Relaxed structures from a DFT study of these cases:
- W on Ga's site with added F near the interface of amorphous Al2O3 on amorphous InGaZnO4
- W on Ga's site near the interface of amorphous Al2O3 on amorphous InGaZnO4

They can include metastable forms and reference structures, such as a clean host or a free molecule. Learned potentials proposed many of the starting structures, and made any amorphous part.

A periodic cell (Al52FGa19In20O158WZn20, charge +2), relaxed in r2SCAN:
271
Lattice="11 0 0 0 11 0 0 0 25.6374" pbc="T T T"
O 7.574 9.485 0.227
O 0.271 9.92 0.242
Ga 8.293 3.758 0.308
In 2.577 3.952 0.493
O 5.696 7.191 0.647
Zn 6.953 0.262 0.66
Zn 3.547 0.532 0.662
In 9.411 9.085 1.049
Ga 5.696 5.308 1.062
O 8.978 5.323 1.104
In 3.573 7.51 1.073
O 1.387 7.721 1.138
O 5.855 3.234 1.167
In 10.952 6.143 1.161
O 3.843 5.383 1.334
O 3.109 2.199 1.632
O 9.083 2.648 1.587
Zn 10.982 2.895 1.623
O 3.35 9.813 1.593
O 0.432 0.977 1.744
Zn 1.474 9.65 1.824
O 0.938 4.46 2.178
O 5.838 0.278 2.348
Ga 5.785 2.111 2.55
O 9.653 7.549 2.542
O 8.808 10.61 2.452
O 6.406 5.557 2.851
Zn 8.468 5.813 2.956
Ga 10.38 0.308 3.076
O 4.313 7.702 3.079
Ga 2.853 2.008 3.416
Zn 8.847 2.87 3.475
O 0.411 9.734 3.485
In 4.301 9.876 3.472
O 1.058 6.708 3.71
O 7.149 2.101 3.807
O 4.599 2.683 3.889
Zn 4.987 4.692 3.921
Ga 1.336 4.865 3.957
Ga 10.763 7.99 3.96
In 7.394 10.918 4.094
O 2.952 0.362 4.175
O 9.404 4.519 4.241
Zn 2.883 7.112 4.237
In 6.063 7.318 4.248
O 1.672 2.995 4.38
O 10.111 1.472 4.481
O 6.052 9.382 4.46
O 3.217 5.184 4.556
O 7.96 6.848 4.96
Zn 1.621 10.196 4.991
O 2.948 8.817 5.116
O 8.788 10.05 5.446
Ga 5.765 2.417 5.456
O 6.194 4.234 5.5
Zn 0.112 2.947 5.633
O 10.705 8.132 5.78
O 6.68 0.924 5.938
O 0.852 4.878 5.881
In 8.342 4.944 5.944
O 5.094 6.824 6.089
In 2.793 3.976 6.297
In 9.771 0.542 6.461
In 8.694 8.202 6.501
O 4.188 2.32 6.595
Zn 0.312 6.502 6.712
O 0.846 10.755 6.688
In 3.876 8.258 6.894
O 9.743 2.629 7.037
Zn 2.72 0.886 7.062
O 1.527 2.51 7.179
Zn 5.732 5.351 7.209
O 4.231 10.364 7.222
O 9.426 6.28 7.364
O 1.751 7.623 7.602
In 6.426 10.784 7.604
O 7.082 8.771 7.693
O 7.451 4.394 7.771
Ga 0.817 9.259 7.791
O 4.015 4.512 7.976
O 8.478 0.392 8.143
In 8.092 2.519 8.523
Ga 4.424 2.573 8.526
O 10.175 9.058 8.643
O 6.095 1.807 8.682
In 0.249 3.017 8.777
Zn 8.585 5.462 8.991
O 4.212 8.278 9.026
O 3.341 1.085 9.079
Ga 3.937 10.204 9.094
O 5.9 6.071 9.214
O 2.041 9.738 9.195
In 6.354 8.088 9.496
O 0.007 1.113 9.554
Zn 2.173 7.727 9.589
O 9.447 3.784 9.668
Ga 4.397 5.19 9.704
O 5.756 10.276 9.751
O 1.642 4.027 9.976
In 9.427 10.925 9.998
Ga 9.96 7.931 10.126
Zn 1.662 0.399 10.195
O 8.317 7.013 10.18
O 4.437 3.432 10.294
O 0.494 6.992 10.453
Zn 6.156 1.093 10.563
O 8.069 1.468 10.576
O 3.299 6.432 10.674
Ga 2.814 3.102 11.165
O 9.405 9.308 11.285
In 0.947 5.281 11.601
F 0.944 10.063 11.599
O 2.181 1.501 11.694
In 9.119 2.807 11.755
Zn 7.745 6.303 11.99
W 4.306 7.288 12.025
O 3.433 9.1 11.982
O 5.634 6.102 12.097
O 5.827 8.511 12.117
O 5.208 1.141 12.226
O 10.897 3.619 12.301
O 8.105 4.521 12.422
O 2.765 4.39 12.464
Zn 4.977 10.296 12.571
O 10.07 1.067 12.787
Ga 0.889 1.35 12.996
Ga 9.737 9.007 13.076
Ga 1.946 9.393 13.118
O 8.305 7.731 13.271
O 0.462 8.288 13.447
O 3.463 6.992 13.515
O 0.412 5.654 13.636
Ga 5.904 1.997 13.67
O 7.738 2.188 13.766
Zn 3.931 4.403 13.911
Ga 6.759 8.432 13.94
O 5.761 3.811 13.963
O 1.537 10.93 13.998
Al 10.996 4.012 14.108
Al 7.685 4.059 14.071
O 6.272 10.186 14.143
O 1.001 2.577 14.324
O 9.449 9.941 14.609
Al 0.549 7.007 14.68
In 9.287 1.071 14.801
O 9.379 3.784 14.874
O 3.01 9.135 14.886
O 7.415 5.585 15.036
O 5.671 7.606 15.268
O 5.3 1.445 15.381
Al 3.608 7.515 15.422
O 4.086 5.707 15.503
O 3.102 3.447 15.732
O 1.937 6.765 15.679
O 10.163 7.25 15.708
Al 2.007 10.431 15.669
Al 6.184 10.948 15.737
Al 5.805 5.709 15.87
Al 1.363 2.506 16.072
O 0.655 4.281 16.077
Al 8.585 6.496 16.084
Al 9.798 9.005 16.109
Al 2.381 5.071 16.154
O 7.831 0.31 16.258
O 2.286 1.033 16.308
O 8.103 8.276 16.288
O 0.47 9.677 16.337
Al 4.597 2.754 16.428
O 10.532 1.88 16.463
Al 9.775 3.563 16.693
O 5.755 4.089 16.767
O 5.48 9.753 16.812
Al 6.476 8.233 16.971
O 8.889 5.135 17.203
O 8.064 2.793 17.268
O 3.894 7.688 17.317
O 6.639 6.407 17.382
O 2.713 10.146 17.599
Al 7.265 4.299 17.656
Al 7.89 1.145 17.816
O 4.279 1.971 17.946
O 2.486 5.226 17.897
Al 4.168 9.323 17.901
O 1.532 2.607 18.044
Al 0.959 9.594 18.048
Al 2.621 1.076 18.145
Al 2.702 6.887 18.4
O 10.302 3.514 18.508
O 10.141 9.107 18.491
O 6.456 0.529 18.646
O 1.345 7.97 18.566
Al 10.88 1.793 18.654
Al 1.121 4.309 18.683
O 6.728 8.512 18.73
O 0.886 0.213 18.806
O 9.326 0.814 18.769
O 0.091 5.759 18.879
Al 9.435 5.058 19.227
Al 7.185 6.793 19.174
O 7.453 4.751 19.35
O 8.922 6.852 19.326
Al 10.672 7.447 19.271
Al 5.103 1.519 19.489
O 4.53 9.343 19.656
Al 9.46 10.292 19.654
Al 6.364 9.972 19.823
O 3.331 0.869 19.87
O 3.439 6.747 19.986
O 0.452 1.918 20.435
O 1.852 4.253 20.368
O 5.928 6.391 20.362
O 5.984 2.804 20.457
O 7.981 10.187 20.521
Al 0.971 0.198 20.711
Al 6.137 4.624 20.808
Al 4.834 7.762 20.784
O 2.057 9.76 20.845
O 5.554 0.357 20.889
O 9.763 4.72 20.947
O 0.099 7.482 20.995
Al 3.743 10.469 20.971
Al 2.933 5.474 21.095
O 10.448 10.354 21.065
Al 1.28 2.995 21.496
O 6.196 8.786 21.464
O 4.367 4.569 21.642
Al 6.598 1.662 21.828
Al 0.046 5.792 21.824
Al 1.651 8.182 21.783
O 3.602 8.272 22.025
O 1.81 6.294 22.18
Al 7.586 9.621 22.153
O 8.264 2.348 22.253
O 7.181 4.861 22.306
Al 8.867 4.203 22.399
O 0.988 0.485 22.522
O 2.683 2.461 22.504
O 0.418 3.979 22.644
O 3.857 10.943 22.768
Al 4.136 3.368 22.924
Al 10.601 10.249 22.868
O 6.979 0.108 23.012
O 9.06 9.086 22.993
O 5.604 2.4 23.129
O 9.775 5.946 23.096
Al 2.455 0.859 23.31
O 0.76 8.871 23.277
O 5.02 6.452 23.581
Al 4.139 7.921 23.647
Al 6.575 5.773 23.708
Al 5.342 10.84 23.748
Al 9.274 7.47 23.768
Al 8.707 1.732 23.874
O 9.998 0.537 24.186
O 9.309 3.549 24.213
O 7.573 7.18 24.192
Al 0.095 3.943 24.34
O 5.355 9.135 24.256
O 4.06 3.487 24.689
O 2.821 8.053 24.773
O 2.138 0.529 24.967
Al 5.712 2.651 25.019
Al 1.039 8.401 25.013
O 6.695 4.622 25.095
O 5.196 0.819 25.235
O 7.498 1.958 25.176
O 0.999 5.155 25.218
O 10.266 7.666 25.232
Al 6.556 8.234 25.204
O 0.588 2.581 25.343
Al 0.437 0.749 25.503

A periodic cell (Al52FGa19In20O158WZn20, charge +2), relaxed in r2SCAN:
271
Lattice="11 0 0 0 11 0 0 0 25.6374" pbc="T T T"
O 7.583 9.48 0.228
O 0.278 9.918 0.245
Ga 8.299 3.742 0.32
In 2.576 3.939 0.5
Zn 6.957 0.255 0.651
Zn 3.556 0.536 0.658
O 5.721 7.178 0.66
In 3.582 7.497 1.042
Ga 5.7 5.292 1.07
O 8.994 5.301 1.12
O 1.396 7.718 1.135
In 9.418 9.075 1.054
O 5.866 3.216 1.181
In 10.967 6.135 1.169
O 3.847 5.374 1.326
O 3.103 2.19 1.636
O 9.07 2.631 1.613
Zn 10.97 2.885 1.631
O 3.359 9.806 1.562
O 0.429 0.97 1.751
Zn 1.486 9.647 1.823
O 0.943 4.437 2.181
O 5.851 0.259 2.34
O 9.659 7.53 2.545
O 8.818 10.584 2.471
Ga 5.807 2.087 2.564
O 6.414 5.514 2.864
Zn 8.495 5.776 2.974
O 4.323 7.685 3.037
Ga 10.389 0.29 3.087
Ga 2.843 1.985 3.419
In 4.311 9.859 3.434
Zn 8.845 2.831 3.506
O 0.421 9.716 3.485
O 1.063 6.672 3.695
O 7.152 2.055 3.848
O 4.597 2.643 3.889
Zn 4.994 4.648 3.942
Ga 1.351 4.831 3.962
Ga 10.78 7.968 3.953
O 2.948 0.328 4.149
In 7.403 10.875 4.111
Zn 2.901 7.068 4.17
In 6.083 7.292 4.187
O 9.404 4.479 4.278
O 1.661 2.964 4.395
O 6.055 9.339 4.428
O 10.124 1.437 4.506
O 3.217 5.137 4.55
O 7.955 6.819 4.972
O 2.949 8.792 5.05
Zn 1.627 10.171 4.995
Ga 5.71 2.333 5.471
O 6.174 4.148 5.531
O 8.808 10.036 5.471
Zn 0.091 2.952 5.638
O 10.723 8.108 5.768
O 6.549 0.793 5.922
O 0.875 4.873 5.897
In 8.326 4.927 5.969
O 5.035 6.756 5.978
In 2.795 3.943 6.33
In 9.81 0.508 6.496
In 8.708 8.188 6.52
O 4.124 2.2 6.594
Zn 0.318 6.502 6.692
O 0.922 10.719 6.738
In 3.865 8.179 6.793
O 9.728 2.598 7.04
Zn 2.646 0.876 7.138
Zn 5.676 5.283 7.147
O 1.483 2.504 7.195
O 9.445 6.267 7.358
O 4.217 10.08 7.47
O 1.856 7.65 7.622
O 7.068 8.738 7.696
In 6.407 10.741 7.654
O 7.468 4.39 7.805
Ga 0.882 9.278 7.919
O 4.031 4.404 8.014
O 8.47 0.369 8.148
In 8.086 2.508 8.515
Ga 4.426 2.572 8.526
O 6.095 1.793 8.641
O 10.169 9.012 8.586
In 0.227 3 8.796
O 5.756 6.226 8.863
Zn 8.654 5.457 8.99
O 3.363 1.029 9.09
Ga 3.929 10.135 9.338
O 1.984 9.69 9.399
O 10.992 1.04 9.488
In 6.399 8.082 9.549
Zn 2.027 7.381 9.571
O 9.441 3.76 9.681
O 5.838 10.307 9.762
Ga 4.619 5.189 9.852
O 4.203 8.321 9.878
O 1.663 3.853 10.013
In 9.38 10.922 10.013
Zn 1.675 0.473 10.13
O 0.253 6.63 10.149
Ga 9.941 7.874 10.066
O 8.254 7.05 10.153
O 4.539 3.368 10.326
Zn 6.139 1.155 10.559
O 8.067 1.481 10.584
O 3.196 6.141 10.596
Ga 2.903 3.032 11.183
O 9.758 9.312 11.272
O 5.487 6.206 11.494
In 1.032 5.226 11.562
O 2.178 1.422 11.689
W 4.134 7.537 11.734
F 2.032 7.816 11.678
In 9.102 2.843 11.768
Zn 7.561 6.347 11.94
O 5.8 8.505 12.141
O 3.522 9.515 12.116
O 5.255 1.285 12.245
O 10.909 3.587 12.312
O 8.109 4.611 12.395
O 2.747 4.247 12.538
O 10.068 1.032 12.739
Zn 5.039 10.458 12.714
Ga 0.874 1.391 12.989
Ga 9.715 9.005 13.104
O 8.253 7.793 13.196
Ga 2.076 9.302 13.257
O 3.714 7.165 13.429
O 0.444 8.378 13.525
O 0.423 5.68 13.564
Ga 5.951 2.126 13.684
O 7.793 2.273 13.754
Zn 4.042 4.61 13.784
O 5.832 3.944 13.949
Ga 6.681 8.447 13.882
O 1.465 10.89 13.934
Al 0.025 4.044 14.102
Al 7.748 4.16 14.062
O 6.329 10.231 14.169
O 0.975 2.569 14.341
Al 0.543 7.007 14.645
O 9.418 9.968 14.614
In 9.307 1.093 14.794
O 9.404 3.866 14.874
O 7.449 5.661 15.044
O 3.004 9.172 14.953
O 5.694 7.651 15.291
O 5.341 1.516 15.369
Al 3.656 7.53 15.363
O 4.122 5.728 15.455
O 1.978 6.771 15.577
O 10.176 7.265 15.694
Al 1.952 10.47 15.66
Al 6.206 0.004 15.752
O 3.098 3.466 15.76
Al 5.834 5.74 15.873
O 0.669 4.322 16.045
Al 1.386 2.548 16.076
Al 2.406 5.093 16.117
Al 8.604 6.536 16.124
Al 9.804 9.026 16.093
O 7.85 0.362 16.264
O 2.277 1.051 16.289
Al 4.597 2.797 16.43
O 8.143 8.306 16.35
O 0.448 9.722 16.359
O 10.53 1.917 16.458
Al 9.784 3.598 16.69
O 5.765 4.127 16.77
O 5.494 9.798 16.815
Al 6.496 8.274 16.975
O 8.902 5.164 17.223
O 8.075 2.831 17.275
O 3.901 7.712 17.291
O 6.657 6.437 17.39
O 2.711 10.18 17.613
Al 7.273 4.331 17.669
Al 7.908 1.185 17.825
O 4.29 1.98 17.934
O 2.485 5.265 17.864
Al 4.167 9.347 17.882
O 1.542 2.631 18.038
Al 2.627 1.092 18.14
Al 0.962 9.621 18.069
Al 2.719 6.915 18.384
O 10.323 3.545 18.504
O 10.165 9.133 18.538
O 6.473 0.562 18.649
O 1.358 7.989 18.555
Al 10.892 1.824 18.664
Al 1.138 4.34 18.675
O 6.729 8.537 18.739
O 0.892 0.245 18.816
O 9.338 0.847 18.784
O 0.105 5.785 18.892
Al 9.449 5.083 19.233
Al 7.196 6.821 19.183
O 8.933 6.875 19.337
Al 10.685 7.474 19.284
O 7.461 4.775 19.362
Al 5.11 1.544 19.484
O 4.531 9.369 19.646
Al 9.468 10.324 19.669
Al 6.368 10 19.822
O 3.337 0.901 19.869
O 3.455 6.763 19.97
O 0.462 1.945 20.443
O 1.875 4.272 20.358
O 5.94 6.415 20.371
O 5.989 2.826 20.458
O 7.985 10.211 20.526
Al 0.976 0.224 20.721
Al 6.147 4.646 20.813
Al 4.84 7.789 20.768
O 2.064 9.782 20.848
O 5.557 0.38 20.886
O 9.775 4.732 20.95
O 0.11 7.502 21.006
Al 3.749 10.499 20.961
Al 2.949 5.497 21.089
O 10.45 10.385 21.081
Al 1.301 3.02 21.494
O 6.195 8.812 21.465
O 4.378 4.591 21.648
Al 6.603 1.68 21.828
Al 0.058 5.806 21.827
Al 1.661 8.2 21.787
O 3.609 8.271 22.02
O 1.822 6.306 22.176
Al 7.592 9.635 22.153
O 8.272 2.357 22.252
O 7.191 4.871 22.313
Al 8.877 4.214 22.401
O 0.997 0.501 22.53
O 2.698 2.475 22.505
O 0.435 3.995 22.647
O 3.864 10.951 22.766
Al 4.147 3.387 22.93
Al 10.608 10.262 22.876
O 6.983 0.119 23.014
O 9.063 9.092 22.994
O 5.617 2.42 23.132
O 9.785 5.953 23.098
Al 2.467 0.875 23.313
O 0.767 8.884 23.281
O 5.027 6.449 23.609
Al 4.147 7.92 23.64
Al 6.583 5.769 23.722
Al 5.347 10.836 23.746
Al 9.279 7.476 23.768
Al 8.714 1.737 23.871
O 10.003 0.541 24.191
O 9.316 3.553 24.216
O 7.583 7.176 24.198
Al 0.102 3.946 24.342
O 5.36 9.132 24.261
O 4.066 3.484 24.697
O 2.822 8.048 24.759
O 2.143 0.539 24.967
Al 5.72 2.65 25.023
Al 1.042 8.402 25.014
O 6.7 4.611 25.106
O 5.204 0.82 25.23
O 7.509 1.958 25.178
O 1.008 5.154 25.223
O 10.272 7.664 25.234
Al 6.562 8.227 25.208
O 0.585 2.582 25.351
Al 0.442 0.749 25.507

A periodic cell (Al52FGa19In20O158WZn20), relaxed in r2SCAN:
271
Lattice="11 0 0 0 11 0 0 0 25.6374" pbc="T T T"
O 7.593 9.488 0.195
O 0.293 9.924 0.215
Ga 8.292 3.763 0.318
In 2.566 3.938 0.495
O 5.715 7.169 0.622
Zn 7 0.269 0.679
Zn 3.574 0.541 0.676
In 3.578 7.505 1.037
In 9.428 9.086 1.041
Ga 5.69 5.285 1.069
O 8.989 5.323 1.103
O 1.398 7.728 1.111
O 5.86 3.218 1.161
In 10.972 6.143 1.187
O 3.838 5.384 1.279
O 3.364 9.798 1.539
O 3.1 2.199 1.629
O 9.068 2.646 1.587
Zn 10.966 2.884 1.635
O 0.42 0.97 1.73
Zn 1.49 9.653 1.82
O 0.955 4.433 2.156
O 5.836 0.278 2.309
O 8.806 10.62 2.408
O 9.664 7.545 2.518
Ga 5.803 2.104 2.562
O 6.408 5.498 2.841
Zn 8.494 5.789 2.981
O 4.313 7.676 3.02
Ga 10.38 0.289 3.076
Ga 2.838 1.997 3.419
In 4.299 9.852 3.433
Zn 8.851 2.839 3.497
O 0.417 9.721 3.467
O 1.058 6.677 3.638
O 7.159 2.063 3.823
O 4.591 2.654 3.881
Ga 10.776 7.969 3.944
Zn 5.007 4.663 3.982
Ga 1.339 4.837 3.952
O 2.925 0.323 4.108
In 7.395 10.887 4.087
O 9.436 4.487 4.248
Zn 2.895 7.07 4.177
In 6.086 7.285 4.177
O 1.643 2.972 4.375
O 6.069 9.33 4.367
O 10.119 1.457 4.469
O 3.209 5.145 4.533
O 7.978 6.799 4.923
O 2.957 8.796 5.043
Zn 1.622 10.169 5.005
O 8.82 10.044 5.407
Ga 5.686 2.341 5.479
O 6.187 4.141 5.538
Zn 0.085 2.976 5.632
O 10.728 8.115 5.753
O 6.472 0.764 5.868
O 0.869 4.902 5.876
In 8.358 4.91 5.967
O 5.052 6.746 5.965
In 2.784 3.991 6.346
In 9.804 0.525 6.46
In 8.695 8.194 6.474
O 4.097 2.235 6.59
Zn 0.318 6.519 6.72
O 0.915 10.738 6.741
In 3.866 8.171 6.805
O 9.696 2.644 7.007
Zn 2.628 0.896 7.132
O 1.466 2.535 7.187
Zn 5.703 5.315 7.17
O 9.442 6.285 7.35
O 4.194 10.1 7.472
O 1.836 7.655 7.635
In 6.374 10.761 7.637
O 7.051 8.757 7.651
O 7.457 4.426 7.817
Ga 0.879 9.298 7.932
O 4.039 4.428 8.033
O 8.439 0.399 8.093
In 8.076 2.531 8.504
Ga 4.408 2.588 8.527
O 6.078 1.813 8.618
O 10.163 9.036 8.62
In 0.216 3.018 8.792
O 5.752 6.26 8.914
Zn 8.663 5.479 8.988
O 3.328 1.07 9.094
Ga 3.906 10.167 9.336
O 1.985 9.711 9.418
In 6.442 8.129 9.535
O 10.941 1.086 9.557
Zn 2.004 7.363 9.569
O 9.436 3.776 9.686
Ga 4.604 5.189 9.845
O 5.799 10.346 9.774
In 9.337 10.875 9.945
O 1.673 3.837 10.027
O 4.205 8.353 9.95
Zn 1.636 0.497 10.131
Ga 9.952 7.877 10.095
O 0.252 6.611 10.174
O 8.263 7.048 10.181
O 4.547 3.372 10.345
Zn 6.131 1.191 10.549
O 8.061 1.478 10.575
O 3.193 6.151 10.605
Ga 2.91 3.016 11.198
O 9.806 9.317 11.303
In 1.045 5.213 11.568
O 5.446 6.162 11.607
O 2.179 1.409 11.716
In 9.125 2.834 11.731
W 4.134 7.553 11.73
F 2.028 7.847 11.675
Zn 7.562 6.327 11.931
O 5.808 8.497 12.156
O 3.538 9.515 12.18
O 5.251 1.313 12.256
O 10.925 3.573 12.323
O 8.137 4.598 12.409
O 2.761 4.243 12.555
Zn 5.079 10.473 12.676
O 10.059 1.063 12.801
Ga 0.874 1.387 13.009
Ga 9.723 8.986 13.11
O 8.261 7.769 13.225
Ga 2.08 9.288 13.281
O 3.672 7.165 13.444
Zn 4.176 4.852 13.564
O 0.445 5.657 13.594
O 0.454 8.361 13.572
Ga 5.922 2.163 13.698
O 7.763 2.274 13.806
Ga 6.683 8.436 13.874
O 5.843 3.987 13.962
O 1.447 10.874 13.957
Al 0.034 4.022 14.1
Al 7.772 4.145 14.068
O 6.337 10.222 14.171
O 0.991 2.562 14.37
O 9.418 9.957 14.62
Al 0.556 6.983 14.672
In 9.295 1.092 14.808
O 9.423 3.847 14.888
O 2.992 9.16 14.998
O 7.469 5.636 15.068
O 5.703 7.63 15.294
O 5.333 1.515 15.381
O 4.126 5.706 15.437
Al 3.654 7.515 15.362
O 1.983 6.752 15.618
Al 6.204 0 15.743
O 10.183 7.245 15.717
Al 1.93 10.454 15.671
O 3.078 3.43 15.841
Al 5.837 5.703 15.861
Al 1.403 2.537 16.102
O 0.666 4.306 16.098
Al 2.432 5.066 16.115
Al 8.609 6.523 16.141
Al 9.806 9.008 16.076
O 7.845 0.35 16.275
O 2.264 1.022 16.319
Al 4.588 2.783 16.449
O 8.152 8.291 16.373
O 0.436 9.708 16.39
O 10.537 1.9 16.495
Al 9.811 3.593 16.698
O 5.762 4.107 16.788
O 5.497 9.79 16.813
Al 6.491 8.256 16.966
O 8.912 5.151 17.239
O 8.081 2.819 17.283
O 3.919 7.697 17.298
O 6.661 6.414 17.39
Al 7.279 4.319 17.668
O 2.709 10.162 17.654
Al 7.908 1.174 17.831
O 2.502 5.253 17.872
Al 4.173 9.336 17.881
O 4.292 1.949 17.951
O 1.546 2.612 18.069
Al 0.962 9.605 18.095
Al 2.624 1.07 18.16
Al 2.726 6.903 18.379
O 10.324 3.534 18.519
O 1.36 7.968 18.561
O 10.177 9.12 18.585
O 6.478 0.544 18.658
Al 10.89 1.813 18.66
Al 1.141 4.332 18.662
O 6.727 8.521 18.734
O 0.884 0.235 18.832
O 9.333 0.838 18.797
O 0.105 5.774 18.895
Al 9.452 5.067 19.235
Al 7.196 6.807 19.176
O 8.932 6.859 19.345
Al 10.685 7.46 19.291
O 7.463 4.756 19.364
Al 5.109 1.519 19.496
O 4.537 9.355 19.646
Al 9.472 10.321 19.687
Al 6.371 9.983 19.822
O 3.331 0.881 19.893
O 3.459 6.758 19.971
O 1.872 4.27 20.355
O 5.939 6.398 20.36
O 0.455 1.94 20.455
O 5.993 2.807 20.455
O 7.985 10.195 20.529
Al 0.977 0.223 20.732
Al 6.149 4.629 20.805
Al 4.847 7.774 20.767
O 2.048 9.766 20.839
O 5.559 0.358 20.889
O 9.778 4.719 20.953
O 0.107 7.487 21.012
Al 3.742 10.464 20.974
Al 2.952 5.488 21.082
O 10.446 10.398 21.101
Al 1.303 3.019 21.491
O 6.206 8.788 21.459
O 4.378 4.572 21.627
Al 6.606 1.662 21.83
Al 0.065 5.794 21.832
Al 1.657 8.194 21.786
O 3.616 8.298 22.005
O 8.272 2.349 22.246
O 1.836 6.308 22.171
Al 7.592 9.623 22.158
O 7.189 4.867 22.302
Al 8.87 4.211 22.4
O 1.014 0.491 22.538
O 2.703 2.471 22.492
O 0.457 4.007 22.647
O 3.867 10.946 22.768
Al 4.151 3.38 22.922
Al 10.612 10.263 22.889
O 6.979 0.108 23.007
O 9.067 9.088 22.993
O 5.618 2.414 23.121
O 9.782 5.951 23.091
Al 2.479 0.879 23.318
O 0.769 8.879 23.271
O 5.024 6.448 23.539
Al 4.151 7.92 23.627
Al 6.575 5.771 23.71
Al 9.279 7.473 23.768
Al 5.35 10.833 23.754
Al 8.724 1.748 23.872
O 10.006 0.547 24.181
O 9.318 3.559 24.195
O 7.577 7.178 24.176
O 5.366 9.125 24.246
Al 0.101 3.959 24.341
O 4.063 3.481 24.681
O 2.825 8.042 24.735
O 2.16 0.559 24.972
Al 5.718 2.645 25.017
Al 1.046 8.398 25.007
O 6.696 4.612 25.084
O 5.206 0.823 25.221
O 7.51 1.96 25.163
O 1 5.171 25.212
O 10.275 7.668 25.22
Al 6.57 8.233 25.203
O 0.583 2.589 25.335
Al 0.456 0.756 25.507
